Relaxed structures from a DFT study of these cases:
- a Si dangling bond (backed by three Si, a centre of the Pb family) with added H near the interface of Si2N2O on Si(001)
- a Si dangling bond (backed by three Si, a centre of the Pb family) near the interface of Si2N2O on Si(001)

They can include metastable forms and reference structures, such as a clean host or a free molecule. Learned potentials proposed many of the starting structures, and made any amorphous part.

A periodic cell (H9N50O25Si161, charge -1), relaxed in r2SCAN:
245
Lattice="11.5491 0 0 0 11.5491 0 -0.0578 0.2343 28.0609" pbc="T T T"
O 7.355 7.473 0.105
N 11.325 0.227 0.169
N 3.497 3.333 0.355
Si 9.491 3.908 0.721
Si 6.533 11.479 0.675
Si 1.381 0.329 0.896
Si 5.098 3.696 0.92
Si 5.89 7.626 0.87
Si 1.363 7.764 0.913
Si 9.699 0.093 0.987
Si 10.477 7.801 0.995
Si 2.072 4.02 1.142
Si 1.897 9.804 2.043
Si 5.809 1.807 2.099
Si 9.621 5.863 2.081
Si 5.96 9.64 2.101
Si 9.525 2.059 2.246
Si 5.583 5.703 2.186
Si 9.755 9.669 2.253
Si 1.669 2.082 2.413
Si 1.919 5.976 2.37
Si 7.642 5.809 3.446
Si 3.897 9.752 3.384
Si 3.805 1.912 3.486
Si 7.621 1.984 3.578
Si 11.47 5.77 3.602
Si 7.784 9.613 3.572
Si 0.089 9.743 3.62
Si 11.357 2.038 3.742
Si 3.826 5.922 3.693
Si 3.828 0.043 4.888
Si 3.83 3.874 4.873
Si 7.668 3.926 4.888
Si 7.679 7.697 4.915
Si 11.528 7.759 4.921
Si 3.867 7.888 4.919
Si 7.696 11.584 4.903
Si 11.507 0.073 5.015
Si 11.474 3.941 5.053
Si 5.745 3.927 6.246
Si 1.923 0.059 6.296
Si 5.762 0.056 6.253
Si 1.925 3.886 6.28
Si 9.533 3.927 6.332
Si 1.921 7.78 6.269
Si 5.77 7.804 6.305
Si 9.597 7.753 6.302
Si 9.568 11.592 6.331
Si 5.758 2.002 7.613
Si 1.936 5.822 7.619
Si 5.736 5.832 7.629
Si 1.921 1.984 7.659
Si 9.582 1.989 7.669
Si 9.577 5.831 7.68
Si 1.896 9.685 7.656
Si 5.75 9.728 7.668
Si 9.584 9.683 7.688
Si 3.846 2.006 9.006
Si 7.656 2.001 9.017
Si 11.528 1.986 9.009
Si -0.008 5.773 8.976
Si 3.834 5.79 9.011
Si 7.646 5.832 9.029
Si -0.005 9.674 9.034
Si 3.813 9.696 9.031
Si 7.655 9.719 9.044
Si 3.885 7.725 10.307
Si 11.49 7.693 10.294
Si 3.828 0.106 10.375
Si 7.66 0.11 10.409
Si 0.005 3.888 10.407
Si 3.808 3.892 10.425
Si 7.662 3.899 10.416
Si 7.638 7.767 10.36
H 1.88 9.394 10.443
Si -0.008 11.625 10.373
Si 1.912 8.037 11.493
Si 9.595 7.713 11.641
Si 9.616 0.105 11.725
Si 1.914 0.19 11.745
Si 5.733 7.706 11.719
Si 5.725 0.124 11.772
Si 5.732 3.881 11.794
Si 9.615 3.893 11.765
Si 1.895 3.958 11.839
Si 9.63 9.652 12.946
Si 1.943 6.013 13.019
Si 5.691 9.67 12.986
Si 1.907 9.801 13.008
Si 5.747 5.807 13.133
Si 9.582 5.855 13.072
Si 9.66 1.98 13.179
Si 1.892 2.037 13.255
Si 5.722 2.008 13.257
Si 7.668 9.54 14.201
Si -0.006 9.836 14.301
Si -0.014 6.004 14.353
Si 3.78 9.702 14.362
Si 7.737 1.938 14.53
Si 3.818 5.805 14.483
Si 7.682 5.768 14.48
Si 3.789 2.001 14.71
Si -0.026 2.056 14.691
Si 7.663 11.365 15.592
Si 7.601 7.749 15.734
Si 3.782 7.795 15.719
Si -0.02 7.992 15.662
Si 0.008 4.212 15.833
Si 7.827 3.884 15.913
Si 3.806 11.457 15.916
Si 11.434 11.509 15.949
Si 3.815 4.02 16.081
Si 9.561 8.22 16.907
Si 5.852 10.696 16.898
Si 1.857 7.87 17.074
Si 5.65 8.178 17.062
Si 5.895 3.674 17.226
Si 9.368 11.123 17.169
Si 9.75 4.42 17.319
Si 1.804 4.647 17.318
Si 1.829 11.112 17.252
O 9.28 1.014 18.005
N 1.692 6.307 18.03
N 1.907 9.451 17.98
N 9.104 9.591 18.059
N 6.086 2.197 18.272
H 10.1 3.357 18.289
O 5.324 7.276 18.443
O 1.495 3.513 18.493
Si 9.769 6.58 18.461
N 1.933 0.665 18.606
N 6.311 4.698 18.63
Si 6.161 0.498 18.725
N 8.262 7.152 19.101
Si 1.73 2.211 19.415
Si 5.506 5.982 19.425
Si 8.85 1.465 19.488
Si 6.643 3.269 19.508
Si 8.303 8.849 19.478
N 11.022 7.047 19.647
N 4.861 11.217 19.61
Si 3.318 0.348 19.708
Si 1.117 6.557 19.677
Si 1.658 9.457 19.68
N 7.501 0.482 19.882
H 7.925 6.673 19.931
O 6.82 9.387 19.94
N 3.374 2.056 19.967
N 8.243 3.022 19.975
N 4.11 5.142 20.003
O 0.081 9.659 20.035
N 2.108 7.913 20.341
O 10.124 1.172 20.449
N 2.521 10.632 20.605
Si 4.119 3.417 20.663
Si 10.849 8.402 20.721
Si 5.513 10.013 20.748
N 1.338 5.317 20.785
O 6.271 6.474 20.84
N 0.809 2.491 20.939
O 5.712 3.126 20.851
N 9.23 8.789 20.948
Si 2.998 5.476 21.244
N 4.728 8.593 21.438
Si 7.494 0.338 21.594
Si 10.848 2.071 21.593
Si 8.432 3.268 21.688
O 10.045 3.498 21.794
Si 1.34 3.905 21.783
Si 3.075 8.131 21.808
N 3.057 3.881 21.879
N 6.029 11.134 21.993
H 7.693 4.44 22.135
Si 5.909 7.454 22.111
O -0.021 8.195 22.189
Si 2.418 10.779 22.277
N 8.715 10.98 22.341
N 8.037 1.773 22.496
N 3.052 6.584 22.522
Si 8.685 9.296 22.484
O 3.609 11.73 22.723
N 7.168 8.479 22.753
O 1.071 11.422 22.844
N 2.59 9.261 22.989
Si 5.13 0.323 23.219
N 10.751 1.424 23.217
Si 9.136 0.718 23.413
N 5.167 2.034 23.386
H 6.045 2.534 23.415
N 0.804 4.26 23.437
N 5.379 6.389 23.47
H 6.784 8.822 23.635
Si 11.098 8.074 23.748
Si 0.81 1.084 23.892
O 7.943 6.062 23.866
N 10.529 6.498 23.938
N 9.733 9.126 23.918
N 2.198 2.122 23.962
Si 3.772 5.974 23.994
Si 3.872 2.605 24.303
N 3.493 4.314 24.445
Si 11.314 5.1 24.424
Si 6.523 5.964 24.614
Si 2.193 9.361 24.644
Si 1.887 3.676 24.671
Si 9.207 5.941 24.823
N 0.877 8.218 24.849
N 5.398 11.351 24.815
N 8.516 11.564 24.907
N 9.869 4.35 25.014
H 1.781 10.697 24.952
H 5.21 10.404 25.12
O 6.547 4.461 25.221
Si 9.203 10.034 25.283
N 3.206 6.785 25.412
O 0.561 0.713 25.454
O 3.454 9.297 25.74
O 6.433 7.104 25.782
N 0.665 5.534 25.875
Si 1.509 6.984 25.879
N 4.122 2.071 25.971
Si 5.41 0.966 26.072
N 6.854 1.948 26.144
O 8.074 9.187 26.109
O 8.916 6.682 26.242
N 9.787 1.737 26.323
N 1.626 3.239 26.336
O 10.411 10.489 26.284
Si 8.251 0.977 26.372
Si 9.755 3.432 26.445
Si 10.973 0.477 26.547
Si 6.869 3.617 26.598
Si 7.699 7.701 26.609
Si 3.548 7.944 26.655
Si 2.936 2.432 27.147
Si 0.792 4.42 27.261
N 8.363 3.881 27.362
N 1.987 7.672 27.395
O 5.442 11.644 27.457
O 5.773 4.234 27.572
H 10.021 8.178 27.641
N 10.781 3.982 27.692
O 4.717 8.024 27.731
O 2.402 1.01 27.787
N 8.136 0.281 28.004

A periodic cell (H9N50O25Si161, charge -1), relaxed in r2SCAN:
245
Lattice="11.5491 0 0 0 11.5491 0 -0.0578 0.2343 28.0609" pbc="T T T"
O 7.357 7.477 0.103
N 11.326 0.231 0.17
N 3.5 3.335 0.355
Si 9.489 3.911 0.722
Si 6.537 11.482 0.677
Si 1.383 0.331 0.898
Si 5.103 3.7 0.915
Si 5.893 7.63 0.87
Si 1.364 7.766 0.915
Si 9.7 0.097 0.99
Si 10.477 7.806 0.996
Si 2.074 4.021 1.145
Si 1.899 9.807 2.044
Si 5.82 1.814 2.098
Si 9.619 5.866 2.079
Si 5.967 9.643 2.104
Si 9.522 2.064 2.249
Si 5.591 5.704 2.18
Si 9.756 9.673 2.255
Si 1.671 2.083 2.416
Si 1.921 5.978 2.37
Si 7.643 5.818 3.448
Si 3.902 9.757 3.38
Si 3.816 1.919 3.479
Si 7.625 1.983 3.592
Si 11.467 5.774 3.599
Si 7.789 9.617 3.581
Si 0.091 9.747 3.622
Si 11.354 2.041 3.741
Si 3.834 5.923 3.685
Si 3.842 0.052 4.88
Si 3.831 3.88 4.871
Si 7.667 3.936 4.89
Si 7.697 7.702 4.925
Si 11.52 7.761 4.918
Si 3.88 7.888 4.909
Si 7.715 11.581 4.924
Si 11.498 0.078 5.013
Si 11.47 3.946 5.05
Si 1.927 7.776 6.241
Si 1.928 0.078 6.265
Si 5.768 0.052 6.26
Si 1.924 3.893 6.274
Si 5.742 3.936 6.251
Si 9.532 3.934 6.334
Si 5.779 7.809 6.303
Si 9.608 7.786 6.327
Si 9.584 11.556 6.366
Si 5.76 2.005 7.609
Si 1.935 5.831 7.61
Si 5.732 5.843 7.636
Si 1.942 9.696 7.587
Si 1.918 1.99 7.651
Si 9.575 1.988 7.656
Si 9.58 5.845 7.678
Si 5.786 9.722 7.682
Si 9.716 9.674 7.771
Si 3.845 2.018 8.995
Si 7.657 2.002 9.014
Si 11.516 2.014 8.993
Si -0.003 5.789 8.977
Si 3.82 5.819 9.015
Si 7.649 5.837 9.027
Si 3.827 9.713 9.005
Si 7.711 9.72 9.026
Si 0.279 9.696 9.221
H 1.645 9.708 10.171
Si -0.018 7.668 10.348
Si 3.81 7.759 10.326
Si 3.817 0.117 10.36
Si 7.649 0.106 10.399
Si 11.506 0.152 10.393
Si -0.003 3.9 10.396
Si 3.811 3.904 10.414
Si 7.659 3.902 10.41
Si 7.633 7.775 10.351
Si 9.591 7.717 11.639
Si 9.589 0.121 11.732
Si 1.899 0.176 11.729
Si 5.708 7.725 11.698
Si 1.906 7.76 11.693
Si 5.713 0.128 11.761
Si 1.893 3.901 11.822
Si 5.73 3.883 11.79
Si 9.611 3.893 11.763
Si 1.896 9.747 12.944
Si 9.623 9.657 12.94
Si 5.686 9.676 12.981
Si 5.744 5.818 13.115
Si 1.931 5.876 13.117
Si 9.568 5.857 13.066
Si 9.648 1.986 13.187
Si 1.895 2.001 13.268
Si 5.717 2.009 13.253
Si 7.662 9.545 14.197
Si 3.761 9.701 14.335
Si -0.002 9.827 14.278
Si 11.495 5.989 14.387
Si 7.726 1.944 14.534
Si 3.852 5.797 14.516
Si 7.672 5.774 14.475
Si 3.79 1.996 14.714
Si 11.516 2.044 14.692
Si 7.656 11.368 15.593
Si 3.776 7.806 15.718
Si 7.595 7.753 15.731
Si -0.024 7.997 15.664
Si 7.815 3.891 15.912
Si -0.003 4.191 15.851
Si 3.796 11.447 15.907
Si 11.435 11.496 15.939
Si 3.811 4.006 16.096
Si 9.555 8.221 16.907
Si 5.844 10.696 16.896
Si 1.853 7.87 17.077
Si 5.647 8.181 17.062
Si 5.895 3.677 17.233
Si 9.365 11.122 17.165
Si 9.736 4.42 17.326
Si 1.797 4.646 17.325
Si 1.825 11.111 17.252
O 9.286 1.012 18.004
N 1.688 6.306 18.032
N 1.905 9.45 17.981
N 9.102 9.592 18.057
N 6.085 2.199 18.272
H 10.077 3.357 18.297
O 5.318 7.274 18.439
O 1.49 3.513 18.499
Si 9.767 6.582 18.463
N 1.931 0.665 18.604
N 6.311 4.699 18.634
Si 6.157 0.499 18.724
N 8.259 7.155 19.099
Si 1.728 2.209 19.419
Si 5.503 5.983 19.427
Si 8.851 1.462 19.486
Si 6.643 3.269 19.511
Si 8.301 8.851 19.478
N 11.02 7.048 19.647
N 4.859 11.217 19.609
Si 3.316 0.347 19.708
Si 1.115 6.558 19.681
Si 1.656 9.458 19.682
N 7.5 0.48 19.878
H 7.919 6.675 19.927
O 6.817 9.388 19.938
N 3.373 2.056 19.967
N 8.242 3.019 19.975
N 4.108 5.142 20.003
O 0.078 9.66 20.033
N 2.107 7.914 20.342
O 10.124 1.171 20.448
N 2.519 10.633 20.605
Si 4.117 3.416 20.665
Si 10.847 8.404 20.722
Si 5.512 10.015 20.749
N 1.336 5.317 20.788
O 6.269 6.478 20.838
N 0.808 2.49 20.941
O 5.71 3.125 20.852
N 9.228 8.79 20.947
Si 2.996 5.476 21.247
N 4.727 8.594 21.438
Si 7.494 0.339 21.593
Si 10.847 2.069 21.594
Si 8.433 3.268 21.689
O 10.045 3.498 21.792
Si 1.339 3.904 21.787
Si 3.074 8.132 21.809
N 3.055 3.88 21.879
N 6.028 11.137 21.992
H 7.693 4.441 22.133
Si 5.907 7.456 22.112
O -0.022 8.198 22.189
Si 2.417 10.78 22.278
N 8.715 10.981 22.34
N 8.036 1.773 22.495
N 3.052 6.584 22.522
Si 8.684 9.297 22.485
O 3.609 11.732 22.719
N 7.166 8.482 22.753
O 1.071 11.425 22.843
N 2.589 9.262 22.989
Si 5.129 0.326 23.219
N 10.75 1.425 23.218
Si 9.135 0.718 23.414
N 5.166 2.037 23.385
H 6.045 2.535 23.42
N 0.804 4.261 23.438
N 5.379 6.39 23.47
H 6.785 8.821 23.637
Si 11.098 8.076 23.749
Si 0.81 1.086 23.894
O 7.945 6.065 23.863
N 10.531 6.499 23.936
N 9.734 9.127 23.918
N 2.197 2.124 23.962
Si 3.772 5.976 23.996
Si 3.872 2.607 24.305
N 3.493 4.316 24.445
Si 11.315 5.102 24.426
Si 6.525 5.965 24.613
Si 2.193 9.362 24.646
Si 1.886 3.678 24.674
Si 9.207 5.943 24.822
N 0.878 8.219 24.849
N 5.397 11.353 24.815
N 8.516 11.566 24.907
N 9.869 4.352 25.013
H 1.78 10.699 24.951
H 5.209 10.406 25.119
O 6.551 4.46 25.215
Si 9.204 10.036 25.284
N 3.208 6.788 25.413
O 0.562 0.715 25.455
O 3.454 9.3 25.739
O 6.435 7.104 25.781
N 0.668 5.535 25.875
Si 1.51 6.985 25.881
N 4.122 2.073 25.971
Si 5.41 0.968 26.074
N 6.856 1.95 26.141
O 8.073 9.188 26.106
O 8.918 6.685 26.24
N 9.788 1.739 26.32
N 1.626 3.24 26.338
O 10.412 10.492 26.283
Si 8.252 0.979 26.373
Si 9.755 3.434 26.445
Si 10.974 0.48 26.549
Si 6.869 3.618 26.594
Si 7.7 7.702 26.608
Si 3.55 7.948 26.656
Si 2.937 2.434 27.149
Si 0.792 4.421 27.264
N 8.362 3.883 27.359
N 1.989 7.674 27.395
O 5.445 11.647 27.458
O 5.769 4.236 27.562
H 10.023 8.184 27.642
N 10.78 3.985 27.693
O 4.72 8.031 27.73
O 2.404 1.011 27.787
N 8.139 0.285 28.003

A periodic cell (H9N50O25Si161, net moment 1 μB), relaxed in r2SCAN:
245
Lattice="11.5491 0 0 0 11.5491 0 -0.0578 0.2343 28.0609" pbc="T T T"
O 7.355 7.474 0.101
N 11.324 0.229 0.167
N 3.499 3.331 0.358
Si 9.491 3.909 0.716
Si 6.536 11.481 0.67
Si 1.38 0.331 0.891
Si 5.099 3.697 0.921
Si 5.891 7.628 0.864
Si 1.364 7.766 0.906
Si 9.699 0.095 0.982
Si 10.476 7.805 0.989
Si 2.072 4.021 1.138
Si 1.897 9.806 2.037
Si 5.813 1.807 2.103
Si 9.62 5.868 2.077
Si 5.961 9.642 2.096
Si 9.524 2.06 2.247
Si 5.583 5.708 2.185
Si 9.756 9.672 2.249
Si 1.669 2.083 2.41
Si 1.92 5.978 2.364
Si 7.642 5.812 3.445
Si 3.897 9.755 3.376
Si 3.805 1.914 3.482
Si 7.623 1.986 3.589
Si 11.471 5.774 3.597
Si 7.785 9.615 3.568
Si 0.091 9.745 3.615
Si 11.357 2.039 3.74
Si 3.824 5.928 3.689
Si 3.827 0.042 4.883
Si 3.83 3.878 4.865
Si 7.67 3.935 4.894
Si 7.68 7.702 4.912
Si 11.531 7.764 4.917
Si 3.864 7.895 4.916
Si 7.697 11.578 4.91
Si 11.509 0.072 5.012
Si 11.472 3.944 5.046
Si 5.74 3.934 6.244
Si 1.924 0.068 6.294
Si 5.755 0.057 6.255
Si 1.925 3.893 6.267
Si 9.539 3.933 6.336
Si 9.601 7.748 6.298
Si 1.921 7.787 6.273
Si 5.767 7.803 6.3
Si 9.576 11.59 6.336
Si 1.92 1.995 7.649
Si 5.76 2.007 7.605
Si 1.936 5.825 7.608
Si 5.731 5.838 7.631
Si 9.579 1.992 7.666
Si 9.584 5.837 7.689
Si 1.891 9.699 7.661
Si 5.766 9.723 7.669
Si 9.573 9.671 7.69
Si 3.846 2.023 8.989
Si 7.654 2.002 9.013
Si 11.529 1.999 8.996
Si 0.01 5.795 8.981
Si 3.82 5.815 9.009
Si 7.643 5.82 9.023
Si 3.828 9.714 9.017
Si 11.52 9.689 9.033
Si 7.663 9.716 9.069
Si 0.012 7.714 10.322
Si 3.822 7.752 10.326
Si -0.018 0.099 10.371
Si 3.837 0.128 10.361
Si 7.662 0.122 10.413
Si -0.004 3.897 10.396
Si 3.817 3.903 10.414
Si 7.659 3.896 10.412
Si 7.627 7.745 10.354
H 9.552 9.513 11.147
Si 9.607 7.723 11.62
Si 1.916 0.172 11.721
Si 9.616 0.159 11.741
Si 5.711 7.714 11.707
Si 1.921 7.752 11.693
Si 5.725 0.134 11.769
Si 1.895 3.899 11.813
Si 5.733 3.878 11.79
Si 9.612 3.9 11.756
Si 1.916 9.743 12.942
Si 9.629 9.683 12.931
Si 5.687 9.675 12.971
Si 5.746 5.809 13.118
Si 9.574 5.842 13.068
Si 1.924 5.87 13.116
Si 9.664 2.02 13.195
Si 1.894 2 13.263
Si 5.722 2.011 13.257
Si 7.658 9.539 14.185
Si 3.775 9.698 14.337
Si 0.018 9.828 14.272
Si 11.495 5.989 14.388
Si 7.735 1.948 14.53
Si 3.852 5.798 14.512
Si 7.677 5.767 14.471
Si 3.793 1.989 14.711
Si -0.023 2.053 14.697
Si 7.674 11.367 15.577
Si 7.606 7.746 15.721
Si 3.78 7.804 15.717
Si -0.02 7.999 15.658
Si 7.822 3.889 15.913
Si 0.008 4.195 15.856
Si 3.805 11.443 15.907
Si 11.446 11.5 15.932
Si 3.809 4.004 16.091
Si 9.561 8.22 16.902
Si 5.859 10.69 16.885
Si 1.857 7.87 17.078
Si 5.656 8.175 17.055
Si 5.898 3.672 17.228
Si 9.374 11.118 17.16
Si 9.742 4.418 17.326
Si 1.803 4.648 17.33
Si 1.833 11.109 17.252
O 9.289 1.008 17.994
N 1.691 6.309 18.028
N 1.907 9.449 17.976
N 9.107 9.59 18.047
N 6.088 2.195 18.262
H 10.086 3.349 18.288
O 5.325 7.268 18.427
O 1.496 3.511 18.495
Si 9.774 6.582 18.461
N 1.935 0.664 18.598
N 6.311 4.695 18.626
Si 6.163 0.496 18.718
N 8.263 7.156 19.086
Si 1.731 2.207 19.418
Si 5.505 5.979 19.422
Si 8.855 1.459 19.48
Si 6.646 3.265 19.505
Si 8.303 8.85 19.474
N 11.023 7.049 19.642
N 4.862 11.211 19.593
Si 3.322 0.345 19.704
Si 1.118 6.559 19.682
Si 1.658 9.458 19.681
N 7.505 0.477 19.869
H 7.916 6.675 19.911
O 6.819 9.386 19.925
N 3.377 2.053 19.961
N 8.246 3.017 19.964
N 4.109 5.139 19.996
O 0.08 9.659 20.026
N 2.109 7.914 20.338
O 10.13 1.168 20.438
N 2.523 10.632 20.6
Si 4.121 3.413 20.662
Si 10.849 8.405 20.719
Si 5.514 10.01 20.742
O 5.714 3.122 20.844
N 1.339 5.315 20.782
O 6.274 6.475 20.829
N 0.812 2.487 20.936
N 9.229 8.79 20.94
Si 2.999 5.473 21.242
N 4.73 8.59 21.429
Si 7.496 0.337 21.586
Si 10.849 2.065 21.588
Si 8.436 3.267 21.681
O 10.049 3.495 21.783
Si 1.34 3.902 21.783
Si 3.077 8.13 21.806
N 3.057 3.878 21.874
N 6.027 11.137 21.981
H 7.697 4.441 22.122
Si 5.91 7.452 22.106
O -0.021 8.198 22.184
Si 2.421 10.78 22.275
N 8.715 10.979 22.334
N 8.039 1.772 22.485
N 3.053 6.582 22.517
Si 8.685 9.295 22.481
N 7.168 8.48 22.745
O 3.611 11.734 22.712
O 1.072 11.423 22.838
N 2.594 9.262 22.985
Si 5.132 0.325 23.213
N 10.752 1.422 23.212
Si 9.136 0.717 23.407
N 5.169 2.036 23.381
H 6.048 2.534 23.418
N 0.804 4.26 23.434
N 5.38 6.387 23.464
H 6.783 8.821 23.627
Si 11.099 8.075 23.745
Si 0.811 1.083 23.888
O 7.943 6.061 23.862
N 10.53 6.499 23.933
N 9.733 9.126 23.914
N 2.199 2.122 23.958
Si 3.773 5.974 23.991
Si 3.873 2.606 24.299
N 3.493 4.314 24.44
Si 11.315 5.101 24.421
Si 6.524 5.965 24.611
Si 2.196 9.363 24.641
Si 1.887 3.676 24.668
Si 9.207 5.943 24.819
N 0.879 8.22 24.844
N 5.4 11.352 24.81
H 1.786 10.7 24.946
N 8.517 11.566 24.902
N 9.869 4.352 25.012
H 5.215 10.405 25.113
O 6.545 4.463 25.222
Si 9.203 10.034 25.279
N 3.207 6.786 25.409
O 0.562 0.714 25.451
O 3.456 9.298 25.736
O 6.432 7.107 25.777
N 0.666 5.535 25.872
Si 1.51 6.985 25.874
N 4.123 2.073 25.968
Si 5.411 0.967 26.068
N 6.856 1.95 26.142
O 8.073 9.19 26.106
O 8.916 6.684 26.238
N 9.788 1.738 26.321
N 1.628 3.24 26.335
O 10.41 10.49 26.282
Si 8.252 0.979 26.366
Si 9.756 3.433 26.442
Si 10.973 0.478 26.542
Si 6.869 3.618 26.596
Si 7.698 7.703 26.603
Si 3.55 7.945 26.649
Si 2.938 2.432 27.143
Si 0.792 4.421 27.256
N 8.364 3.882 27.361
N 1.988 7.673 27.391
O 5.443 11.648 27.455
O 5.777 4.233 27.576
H 10.017 8.184 27.638
N 10.782 3.983 27.692
O 4.715 8.025 27.731
O 2.404 1.011 27.786
N 8.137 0.284 28.002

A periodic cell (H9N50O25Si161, net moment 1 μB), relaxed in r2SCAN:
245
Lattice="11.5491 0 0 0 11.5491 0 -0.0578 0.2343 28.0609" pbc="T T T"
O 7.354 7.478 0.101
N 11.32 0.231 0.167
N 3.495 3.333 0.357
Si 9.487 3.912 0.715
Si 6.532 11.483 0.669
Si 1.375 0.333 0.891
Si 5.095 3.699 0.919
Si 5.889 7.631 0.863
Si 1.358 7.768 0.905
Si 9.694 0.098 0.982
Si 10.471 7.808 0.988
Si 2.069 4.023 1.138
Si 1.891 9.808 2.036
Si 5.807 1.808 2.1
Si 9.614 5.871 2.075
Si 5.956 9.644 2.096
Si 9.517 2.063 2.246
Si 5.578 5.711 2.181
Si 9.75 9.674 2.249
Si 1.663 2.086 2.408
Si 1.913 5.981 2.362
Si 7.636 5.815 3.442
Si 3.891 9.758 3.374
Si 3.799 1.915 3.478
Si 7.615 1.989 3.586
Si 11.464 5.777 3.594
Si 7.779 9.618 3.567
Si 0.085 9.748 3.614
Si 11.351 2.042 3.738
Si 3.819 5.932 3.684
Si 3.817 0.044 4.882
Si 3.825 3.882 4.856
Si 7.66 3.937 4.89
Si 7.672 7.704 4.91
Si 11.523 7.766 4.915
Si 3.856 7.899 4.912
Si 7.688 11.582 4.907
Si 11.501 0.076 5.01
Si 11.466 3.948 5.043
Si 5.73 3.938 6.241
Si 1.914 0.071 6.294
Si 5.746 0.061 6.253
Si 1.922 3.896 6.258
Si 9.53 3.936 6.329
Si 9.593 7.749 6.294
Si 1.913 7.788 6.271
Si 5.758 7.805 6.297
Si 9.567 11.596 6.332
Si 1.917 2.002 7.641
Si 5.749 2.012 7.602
Si 1.932 5.825 7.603
Si 5.721 5.841 7.63
Si 9.573 1.998 7.661
Si 9.579 5.837 7.684
Si 1.877 9.698 7.66
Si 5.747 9.726 7.664
Si 9.562 9.676 7.681
Si 3.837 2.022 8.99
Si 7.645 2.011 9.004
Si 11.528 2.006 8.983
Si 0.005 5.797 8.972
Si 3.81 5.819 9.012
Si 7.637 5.827 9.016
Si 3.812 9.715 9.02
Si 11.505 9.69 9.028
Si 7.645 9.724 9.054
Si 11.518 7.709 10.323
Si 3.794 7.755 10.333
Si 7.6 7.757 10.346
Si 3.816 0.127 10.367
Si 7.636 0.129 10.402
Si 11.509 0.108 10.357
Si -0.008 3.9 10.389
Si 3.809 3.904 10.414
Si 7.653 3.902 10.409
Si 9.556 7.667 11.621
Si 1.891 0.163 11.724
Si 9.589 0.17 11.713
Si 5.691 7.718 11.706
Si 1.886 7.761 11.699
Si 5.711 0.127 11.77
Si 1.887 3.899 11.813
Si 5.727 3.879 11.789
Si 9.609 3.898 11.753
H 11.043 9.563 11.872
Si 9.768 9.683 12.866
Si 1.912 9.746 12.966
Si 5.71 9.672 12.978
Si 5.738 5.81 13.116
Si 9.559 5.84 13.073
Si 1.915 5.871 13.113
Si 9.65 2.008 13.184
Si 1.887 1.997 13.26
Si 5.717 2.009 13.254
Si 7.695 9.522 14.173
Si 3.792 9.697 14.333
Si 0.042 9.851 14.334
Si 11.489 5.996 14.389
Si 7.731 1.941 14.528
Si 3.844 5.799 14.51
Si 7.666 5.761 14.477
Si 3.788 1.986 14.707
Si -0.031 2.05 14.694
Si 7.699 11.354 15.565
Si 7.608 7.744 15.722
Si 3.784 7.805 15.716
Si -0.015 7.997 15.677
Si 7.819 3.881 15.915
Si 0.003 4.197 15.853
Si 3.817 11.44 15.904
Si 11.456 11.517 15.971
Si 3.807 4.002 16.087
Si 9.56 8.218 16.908
Si 5.874 10.683 16.874
Si 1.864 7.867 17.084
Si 5.66 8.17 17.055
Si 5.895 3.669 17.228
Si 9.381 11.12 17.169
Si 9.741 4.416 17.328
Si 1.804 4.645 17.329
Si 1.847 11.11 17.26
O 9.278 1.013 17.994
N 1.699 6.304 18.033
N 1.916 9.449 17.98
N 9.107 9.589 18.051
N 6.086 2.193 18.263
H 10.088 3.347 18.288
O 5.325 7.266 18.429
O 1.501 3.506 18.494
Si 9.774 6.58 18.466
N 1.948 0.664 18.605
N 6.309 4.693 18.625
Si 6.17 0.493 18.713
N 8.265 7.154 19.092
Si 1.738 2.207 19.423
Si 5.505 5.978 19.424
Si 8.854 1.462 19.483
Si 6.645 3.264 19.506
Si 8.306 8.849 19.478
N 11.027 7.05 19.643
N 4.868 11.206 19.582
Si 3.33 0.345 19.708
Si 1.12 6.557 19.683
Si 1.664 9.457 19.684
N 7.505 0.478 19.87
H 7.917 6.674 19.917
O 6.822 9.385 19.929
N 3.383 2.052 19.97
N 8.246 3.019 19.965
N 4.111 5.139 20.001
O 0.085 9.661 20.027
N 2.111 7.913 20.34
O 10.131 1.168 20.436
N 2.532 10.63 20.604
Si 4.124 3.415 20.669
Si 10.853 8.406 20.72
Si 5.515 10.009 20.74
O 5.717 3.124 20.848
N 1.339 5.313 20.784
O 6.276 6.474 20.831
N 0.814 2.486 20.938
N 9.233 8.791 20.942
Si 2.999 5.474 21.245
N 4.731 8.589 21.429
Si 7.493 0.338 21.587
Si 10.85 2.065 21.587
Si 8.437 3.268 21.681
O 10.05 3.494 21.782
Si 1.341 3.901 21.786
Si 3.079 8.131 21.809
N 3.058 3.879 21.878
N 6.023 11.139 21.979
H 7.7 4.443 22.124
Si 5.911 7.451 22.107
O -0.018 8.199 22.186
Si 2.422 10.781 22.278
N 8.712 10.979 22.335
N 8.038 1.773 22.485
N 3.052 6.583 22.52
Si 8.686 9.296 22.481
N 7.168 8.48 22.745
O 3.609 11.737 22.718
O 1.072 11.422 22.838
N 2.596 9.262 22.988
Si 5.131 0.326 23.214
N 10.751 1.422 23.211
Si 9.135 0.718 23.407
N 5.167 2.038 23.382
H 6.046 2.537 23.422
N 0.803 4.26 23.435
N 5.379 6.387 23.465
H 6.783 8.823 23.627
Si 11.099 8.077 23.746
Si 0.81 1.083 23.889
O 7.942 6.063 23.863
N 10.529 6.5 23.933
N 9.734 9.128 23.914
N 2.196 2.124 23.959
Si 3.772 5.975 23.993
Si 3.87 2.606 24.3
N 3.491 4.315 24.443
Si 11.313 5.102 24.42
Si 6.523 5.965 24.612
Si 2.195 9.364 24.643
Si 1.885 3.677 24.67
Si 9.206 5.945 24.82
N 0.878 8.221 24.845
N 5.401 11.353 24.809
H 1.783 10.702 24.946
N 8.516 11.567 24.901
N 9.867 4.353 25.011
H 5.216 10.405 25.112
O 6.544 4.463 25.22
Si 9.202 10.036 25.279
N 3.206 6.788 25.41
O 0.559 0.715 25.451
O 3.454 9.301 25.739
O 6.431 7.106 25.779
N 0.665 5.535 25.871
Si 1.509 6.986 25.875
N 4.12 2.072 25.968
Si 5.408 0.967 26.067
N 6.853 1.95 26.141
O 8.071 9.19 26.104
O 8.915 6.686 26.239
N 9.784 1.74 26.32
N 1.624 3.24 26.336
O 10.407 10.491 26.283
Si 8.249 0.98 26.366
Si 9.753 3.435 26.441
Si 10.97 0.479 26.542
Si 6.866 3.619 26.595
Si 7.697 7.704 26.603
Si 3.548 7.948 26.651
Si 2.934 2.432 27.144
Si 0.789 4.422 27.256
N 8.36 3.884 27.36
N 1.986 7.674 27.391
O 5.439 11.647 27.454
O 5.773 4.234 27.574
H 10.012 8.188 27.637
N 10.779 3.985 27.692
O 4.714 8.028 27.73
O 2.4 1.011 27.787
N 8.134 0.285 28.001
